Relaxed structures: Cmcm La3TaO7(100) on I41/amd TiO2(112)

1 cell of La3TaO7(100) on 2 of TiO2(112), with [001] along [3-1-1]; the film is strained by +1.8% and −1.6% in the plane and +0.1% along its normal. The learned potential PET-MAD placed the film on the substrate, for up to three pairs of terminations. DFT then relaxed up to 6 Å on each side of the interface, with the rest of the substrate held and the rest of the film rigid, and the same atoms of each slab alone.

The interface (24 La, 120 O, 8 Ta and 32 Ti atoms), relaxed in r2SCAN+rVV10:
184
Lattice="5.3533 5.4594 0 -5.3533 5.4594 0 0 0 56" pbc="T T F"
O -0.078 2.22 7.076
O -1.263 4.95 7.077
O 4.09 4.95 7.077
O -0.078 7.679 7.076
Ti -0.217 3.733 8.062
Ti -1.125 6.464 8.063
Ti 4.228 6.464 8.063
Ti -0.217 9.193 8.062
O 0.067 0.151 9.056
O -1.406 2.88 9.057
O 0.067 5.61 9.056
O -1.406 8.339 9.057
O 1.334 3.515 9.32
O -2.674 6.245 9.318
O 2.679 6.245 9.318
O 1.334 8.975 9.32
Ti -3.934 5.182 10.342
Ti 1.419 5.182 10.342
Ti -2.759 7.912 10.345
Ti 2.595 7.912 10.345
O 1.326 1.464 11.311
O -2.665 4.193 11.312
O 2.688 4.193 11.312
O 1.326 6.923 11.311
O -1.363 2.121 11.695
O 0.023 4.851 11.694
O -1.363 7.58 11.695
O 0.023 10.311 11.694
Ti 0 1.102 12.657
Ti -1.338 3.832 12.657
Ti 0 6.561 12.657
Ti -1.338 9.291 12.657
O 0 2.831 13.63
O -1.338 5.561 13.63
O 4.015 5.561 13.63
O 0 8.291 13.63
O -2.677 3.52 14.017
O 2.677 3.52 14.017
O -4.015 6.25 14.017
O 1.338 6.25 14.017
Ti 1.338 2.519 14.989
Ti -2.677 5.249 14.989
Ti 2.677 5.249 14.989
Ti 1.338 7.979 14.989
O -4.015 4.249 15.962
O 1.338 4.249 15.962
O -2.677 6.979 15.962
O 2.677 6.978 15.962
O 0 2.208 16.35
O -1.338 4.937 16.35
O 4.015 4.937 16.35
O 0 7.667 16.35
Ti 0 3.937 17.322
Ti -1.338 6.667 17.322
Ti 4.015 6.667 17.322
Ti 0 9.396 17.322
O 0 0.207 18.295
O -1.338 2.937 18.295
O 0 5.666 18.295
O -1.338 8.396 18.295
O 1.338 3.625 18.682
O -2.677 6.355 18.682
O 2.677 6.355 18.682
O 1.338 9.084 18.682
Ti -4.015 5.354 19.655
Ti 1.338 5.354 19.655
Ti -2.677 8.084 19.655
Ti 2.677 8.084 19.655
O 1.294 1.613 20.618
O -2.649 4.341 20.642
O 1.29 7.083 20.609
O 2.687 4.341 20.664
O -1.357 2.254 21.03
O 0.007 4.992 21.014
O -1.368 7.724 21.04
O 0.003 10.439 21.035
Ti -0.055 6.745 21.948
Ti -0.058 1.275 21.967
Ti -1.266 3.998 21.965
Ti -1.301 9.482 21.991
O -0.01 2.916 23.048
O -1.278 5.644 23.053
O 4.047 5.65 23.078
O -0.03 8.373 23.059
O -4.003 6.324 23.202
O 1.373 6.317 23.164
O -2.629 3.553 23.255
O 2.719 3.556 23.333
Ti -2.84 5.473 24.194
Ti 2.456 5.457 24.248
Ti 1.496 8.209 24.239
Ti 1.494 2.737 24.317
O 1.326 4.298 25.24
O -3.895 4.27 25.251
O -2.844 6.907 25.319
O 2.357 6.932 25.352
La -3.46 5.177 27.723
La 1.069 6.055 27.676
O 0.236 0.955 28.28
O 2.237 4.409 28.332
O -0.819 4.783 28.335
O 0.52 8.855 28.441
O 2.669 7.188 28.982
O -2.425 6.864 29.097
La 0.948 2.81 29.648
La 4.085 5.107 29.683
O -3.024 4.494 30.106
Ta -1.349 5.605 30.099
O 0.389 6.491 30.061
Ta 1.443 8.204 30.094
O -0.499 4.119 31.17
O 0.007 9.056 31.227
O 0.036 1.181 31.3
O 2.47 4.141 31.316
O 2.27 7.64 31.74
O -1.811 6.396 31.79
La -3.846 5.203 32.512
La 1.045 5.65 32.504
La -1.106 2.455 33.008
La -1.632 8.444 33.01
O -2.57 3.943 34.088
O -0.171 6.95 34.089
O 0.518 3.913 34.159
O 2.802 6.255 34.161
O -3.262 6.987 34.158
O -0.19 10.105 34.158
Ta 1.307 2.721 35.549
O 3.014 3.717 35.55
O -0.399 1.718 35.551
La -1.371 5.447 35.55
Ta 3.984 5.45 35.55
La 1.307 8.176 35.55
O 0.519 3.914 36.941
O 2.804 6.255 36.941
O -3.262 6.988 36.944
O -0.191 10.101 36.941
O -2.571 3.944 37.01
O -0.172 6.951 37.012
La -1.106 2.456 38.092
La -1.632 8.444 38.09
La -3.783 5.184 38.599
La 1.045 5.714 38.6
O 0.107 1.214 39.679
O 2.506 4.22 39.679
O -0.585 4.258 39.748
O -2.159 6.643 39.749
O 2.487 7.375 39.749
O 0.125 8.985 39.751
La 1.306 2.718 41.141
O -3.075 4.448 41.141
La 3.983 5.446 41.141
Ta -1.369 5.45 41.14
O 0.337 6.447 41.14
Ta 1.308 8.179 41.141
O -0.585 4.258 42.534
O -2.158 6.644 42.532
O 2.486 7.372 42.531
O 0.127 8.984 42.532
O 0.106 1.214 42.601
O 2.505 4.222 42.602
La -3.782 5.185 43.682
La 1.044 5.715 43.681
La -1.166 2.52 44.167
La -1.57 8.376 44.161
O 0.534 3.925 45.25
O -0.192 10.117 45.242
O 2.792 6.26 45.266
O -3.283 6.979 45.254
O -2.584 3.976 45.375
O -0.157 6.917 45.375
O -0.399 1.725 46.608
Ta 1.308 2.729 46.58
O 3.012 3.723 46.598
Ta 3.988 5.453 46.585
La 1.313 8.171 46.926
La -1.37 5.444 46.968
O 0.476 3.817 48.032
O -0.272 10.065 48.02
O 2.918 6.269 48.054
O -3.233 7.107 48.051
O -2.362 3.706 48.325
O -0.372 7.177 48.324
La -0.931 2.272 48.94
La -1.785 8.631 48.929

The strained slab of Cmcm La3TaO7(100) alone (24 La, 56 O and 8 Ta atoms), relaxed in r2SCAN+rVV10:
88
Lattice="5.3533 5.4594 0 -5.3533 5.4594 0 0 0 34.56" pbc="T T F"
La -3.45 5.154 6.679
La 1.028 6.078 6.676
O 0.259 0.921 7.195
O 2.22 4.414 7.213
O -0.789 4.75 7.279
O 0.579 8.803 7.304
O -2.409 6.818 7.938
O 2.663 7.162 7.91
La 0.98 2.8 8.597
La 4.059 5.139 8.631
O -3.039 4.496 9.011
Ta -1.353 5.586 9.044
O 0.373 6.496 8.992
Ta 1.436 8.206 9.042
O -0.516 4.127 10.101
O 0.008 9.056 10.126
O 0.032 1.183 10.212
O 2.462 4.141 10.218
O 2.286 7.619 10.645
O -1.872 6.438 10.667
La 1.058 5.641 11.447
La -3.858 5.217 11.452
La -1.108 2.457 11.93
La -1.634 8.446 11.932
O -2.572 3.946 13.01
O -0.173 6.952 13.011
O 0.516 3.916 13.081
O 2.8 6.257 13.083
O -3.264 6.99 13.08
O -0.192 10.107 13.08
O -0.401 1.72 14.473
Ta 1.305 2.723 14.471
O 3.012 3.72 14.471
La -1.373 5.45 14.472
Ta 3.982 5.452 14.473
La 1.305 8.178 14.472
O -2.573 3.946 15.932
O 0.517 3.916 15.863
O 2.801 6.257 15.864
O -3.264 6.99 15.866
O -0.174 6.954 15.934
O -0.193 10.104 15.863
La -1.108 2.458 17.014
La -1.635 8.447 17.012
La -3.785 5.187 17.521
La 1.043 5.716 17.522
O 0.105 1.216 18.601
O 2.504 4.223 18.602
O -0.587 4.26 18.67
O -2.161 6.645 18.671
O 2.485 7.377 18.671
O 0.123 8.987 18.673
La 1.303 2.72 20.063
O -3.078 4.45 20.063
La 3.981 5.448 20.063
Ta -1.372 5.453 20.062
O 0.335 6.449 20.062
Ta 1.306 8.182 20.063
O 0.103 1.216 21.523
O 2.503 4.224 21.524
O -0.587 4.261 21.456
O -2.16 6.646 21.454
O 2.484 7.374 21.453
O 0.125 8.987 21.454
La -3.784 5.188 22.604
La 1.042 5.717 22.603
La -1.169 2.522 23.089
La -1.572 8.379 23.083
O 0.532 3.928 24.172
O 2.79 6.263 24.188
O -3.285 6.982 24.177
O -0.194 10.12 24.164
O -2.586 3.978 24.297
O -0.159 6.92 24.297
O -0.401 1.727 25.53
Ta 1.306 2.731 25.502
O 3.01 3.726 25.52
Ta 3.986 5.456 25.507
La 1.311 8.174 25.848
La -1.373 5.447 25.89
O -0.274 10.068 26.942
O 0.474 3.82 26.954
O 2.916 6.271 26.976
O -3.236 7.11 26.973
O -2.365 3.708 27.247
O -0.375 7.18 27.246
La -0.933 2.275 27.862
La -1.787 8.634 27.851
